Relaxed structures: Pmmn Cu3Al(100) on P21/c HfO2(10-1)

3 cells of Cu3Al(100) on 2 of HfO2(10-1), with [010] along [010]; the film is strained by +1.5% and −0.7% in the plane and +0.0% along its normal. The learned potential PET-MAD placed the film on the substrate, for up to three pairs of terminations. DFT then relaxed up to 6 Å on each side of the interface, with the rest of the substrate held and the rest of the film rigid, and the same atoms of each slab alone.

The interface (18 Al, 54 Cu, 40 Hf and 80 O atoms), relaxed in r2SCAN+rVV10:
192
Lattice="5.1704 0 0 0 13.4022 0 0 0 44.8" pbc="T T F"
O 4.761 5.865 6.503
O 4.761 12.566 6.503
Hf 4.998 0.942 7.44
O 3.947 2.889 7.41
Hf 4.998 7.643 7.44
O 3.947 9.59 7.41
O 1.231 2.549 7.624
O 1.231 9.25 7.624
Hf 0.091 4.399 7.818
Hf 0.091 11.1 7.818
O 0.968 6.367 8.462
O 0.968 13.069 8.462
O 3.497 0.722 8.67
O 3.497 7.423 8.67
Hf 2.743 2.687 9.109
Hf 2.743 9.388 9.109
O 3.851 4.677 9.313
O 3.851 11.378 9.313
O 1.332 4.205 9.651
O 1.332 10.906 9.651
Hf 2.378 6.146 9.863
Hf 2.378 12.847 9.863
O 1.713 1.393 10.391
O 1.713 8.094 10.391
O 4.292 2.514 10.584
O 4.292 9.215 10.584
Hf 4.954 4.398 11.227
Hf 4.954 11.099 11.227
O 3.93 6.389 11.38
O 3.93 13.091 11.38
O 1.254 5.922 11.649
O 1.254 12.623 11.649
Hf 0.209 1.22 11.755
Hf 0.209 7.921 11.755
O 0.848 3.136 12.419
O 0.848 9.838 12.419
O 3.433 4.235 12.582
O 3.433 10.936 12.582
Hf 2.799 6.173 13.216
Hf 2.799 12.874 13.216
O 3.837 1.446 13.357
O 3.837 8.147 13.357
O 1.334 0.967 13.619
O 1.334 7.668 13.619
Hf 2.371 2.941 13.759
Hf 2.371 9.642 13.759
O 1.737 4.879 14.394
O 1.737 11.58 14.394
O 4.323 5.977 14.557
O 4.323 12.678 14.557
Hf 4.956 1.214 15.191
Hf 4.956 7.915 15.191
O 3.919 3.188 15.331
O 3.919 9.889 15.331
O 1.252 2.709 15.594
O 1.252 9.41 15.594
Hf 0.214 4.683 15.734
Hf 0.214 11.384 15.734
O 0.848 6.621 16.368
O 0.848 13.322 16.368
O 3.433 1.018 16.531
O 3.433 7.72 16.531
Hf 2.799 2.956 17.166
Hf 2.799 9.657 17.166
O 3.837 4.93 17.306
O 3.837 11.631 17.306
O 1.334 4.452 17.568
O 1.334 11.153 17.568
Hf 2.371 6.426 17.708
Hf 2.371 13.127 17.708
O 1.737 1.662 18.343
O 1.737 8.363 18.343
O 4.323 2.761 18.506
O 4.323 9.462 18.506
Hf 4.956 4.698 19.14
Hf 4.956 11.399 19.14
O 3.919 6.673 19.28
O 3.919 13.374 19.28
O 1.252 6.194 19.543
O 1.252 12.895 19.543
Hf 0.214 1.467 19.683
Hf 0.214 8.168 19.683
O 0.848 3.404 20.317
O 0.848 10.105 20.317
O 3.433 4.503 20.48
O 3.433 11.204 20.48
Hf 2.792 6.445 21.119
Hf 2.783 13.123 21.132
O 3.838 1.694 21.259
O 3.84 8.423 21.259
O 1.328 1.227 21.521
O 1.333 7.957 21.528
Hf 2.378 3.207 21.641
Hf 2.367 9.93 21.674
O 1.712 5.124 22.232
O 1.676 11.834 22.295
O 4.243 6.29 22.545
O 4.27 12.968 22.526
Hf 4.978 1.486 23.089
Hf 4.959 8.19 23.108
O 3.969 3.422 23.188
O 3.908 10.11 23.25
O 1.32 2.943 23.512
O 1.275 9.687 23.588
Hf 0.242 4.96 23.657
Hf 0.138 11.645 23.718
O 0.988 6.904 24.136
O 0.894 0.179 24.268
O 3.59 1.358 24.619
O 3.625 8.091 24.684
Hf 2.833 3.335 25.03
O 3.607 11.834 25.044
O 3.915 5.129 25.122
Hf 2.679 9.919 25.151
O 1.434 4.753 25.332
Hf 2.414 0.004 25.533
Hf 2.483 6.572 25.465
O 1.128 11.372 25.594
O 1.755 2.111 26.313
O 1.583 8.382 26.294
Al 0.671 11.596 27.406
Al 0.655 2.631 27.674
Al 0.715 7.41 27.726
Cu 3.364 2.72 27.845
Cu 4.514 4.972 27.793
Cu 4.513 0.425 27.947
Cu 1.938 5.143 27.934
Cu 3.311 11.647 27.931
Cu 3.41 7.198 28.044
Cu 2.078 9.517 28.01
Cu 4.515 9.524 27.968
Cu 1.899 0.254 28.108
Cu 1.932 3.502 29.822
Cu 4.553 3.525 29.916
Cu 0.666 1.279 29.964
Al 3.25 1.274 29.995
Cu 0.622 5.741 29.953
Al 3.243 5.709 30.032
Cu 1.973 7.955 29.969
Cu 4.599 8.003 29.993
Cu 0.7 10.218 29.954
Cu 4.602 12.419 29.99
Al 3.278 10.203 30.063
Cu 2.001 12.382 30.108
Al 0.668 2.766 32.017
Cu 3.24 2.79 32.027
Cu 1.952 4.972 32.039
Cu 1.961 0.541 32.078
Cu 4.54 0.527 32.052
Cu 4.543 4.983 32.072
Al 0.686 7.211 32.058
Cu 3.265 7.24 32.07
Cu 1.966 9.447 32.07
Cu 4.565 9.45 32.077
Al 0.672 11.682 32.092
Cu 3.277 11.7 32.117
Cu 0.673 1.274 34.145
Al 3.258 1.267 34.143
Cu 1.963 3.512 34.144
Cu 4.554 3.509 34.142
Cu 0.673 5.741 34.145
Al 3.258 5.734 34.143
Cu 1.963 7.98 34.144
Cu 4.554 7.977 34.142
Cu 0.673 10.208 34.145
Al 3.258 10.202 34.143
Cu 1.963 12.447 34.144
Cu 4.554 12.444 34.142
Cu 1.977 0.532 36.209
Cu 4.543 0.536 36.207
Al 0.677 2.775 36.218
Cu 3.263 2.762 36.204
Cu 1.977 5 36.209
Cu 4.543 5.004 36.207
Al 0.677 7.243 36.218
Cu 3.263 7.229 36.204
Cu 1.977 9.467 36.209
Cu 4.543 9.471 36.207
Al 0.677 11.71 36.218
Cu 3.263 11.697 36.204
Cu 0.671 1.268 38.274
Cu 1.961 3.502 38.279
Cu 4.545 3.503 38.277
Cu 0.671 5.736 38.274
Cu 1.961 7.969 38.279
Cu 4.545 7.971 38.277
Cu 0.671 10.203 38.274
Cu 1.961 12.437 38.279
Cu 4.545 12.438 38.277
Al 3.256 1.272 38.367
Al 3.256 5.74 38.367
Al 3.256 10.207 38.367

The strained slab of Pmmn Cu3Al(100) alone (18 Al and 54 Cu atoms), relaxed in r2SCAN+rVV10:
72
Lattice="5.1704 0 0 0 13.4022 0 0 0 24" pbc="T T F"
Al 0.654 2.776 6.722
Al 0.654 7.243 6.722
Al 0.655 11.71 6.722
Cu 1.946 0.551 6.819
Cu 4.535 0.552 6.819
Cu 3.24 2.785 6.823
Cu 1.945 5.019 6.819
Cu 4.534 5.019 6.819
Cu 3.239 7.253 6.823
Cu 1.945 9.486 6.818
Cu 4.535 9.487 6.819
Cu 3.24 11.72 6.823
Cu 0.654 1.296 8.899
Al 3.239 1.285 8.876
Cu 1.931 3.527 8.877
Cu 4.547 3.527 8.877
Cu 0.653 5.763 8.899
Al 3.239 5.753 8.876
Cu 1.93 7.994 8.877
Cu 4.546 7.995 8.877
Cu 0.653 10.23 8.899
Al 3.238 10.22 8.876
Cu 1.931 12.462 8.877
Cu 4.547 12.462 8.877
Cu 1.951 0.542 10.957
Cu 4.526 0.542 10.957
Al 0.653 2.781 10.962
Cu 3.238 2.789 10.951
Cu 1.951 5.009 10.957
Cu 4.526 5.01 10.957
Al 0.653 7.249 10.962
Cu 3.238 7.257 10.951
Cu 1.951 9.477 10.957
Cu 4.526 9.477 10.957
Al 0.654 11.716 10.962
Cu 3.238 11.724 10.951
Cu 0.652 1.291 13.036
Al 3.237 1.285 13.034
Cu 1.942 3.53 13.035
Cu 4.533 3.527 13.033
Cu 0.652 5.759 13.036
Al 3.237 5.752 13.034
Cu 1.942 7.998 13.035
Cu 4.533 7.995 13.033
Cu 0.652 10.226 13.036
Al 3.237 10.22 13.034
Cu 1.942 12.465 13.035
Cu 4.533 12.462 13.033
Cu 1.956 0.55 15.1
Cu 4.523 0.554 15.098
Al 0.656 2.793 15.11
Cu 3.242 2.78 15.095
Cu 1.956 5.018 15.1
Cu 4.523 5.022 15.098
Cu 3.242 7.247 15.095
Al 0.656 7.261 15.11
Cu 1.956 9.485 15.1
Cu 4.523 9.489 15.098
Al 0.656 11.728 15.11
Cu 3.242 11.714 15.095
Cu 0.65 1.286 17.165
Cu 1.941 3.52 17.17
Cu 4.524 3.521 17.168
Cu 0.65 5.754 17.165
Cu 1.941 7.987 17.17
Cu 4.524 7.989 17.168
Cu 0.65 10.221 17.165
Cu 1.941 12.455 17.17
Cu 4.524 12.456 17.168
Al 3.235 1.29 17.258
Al 3.235 5.758 17.258
Al 3.235 10.225 17.258
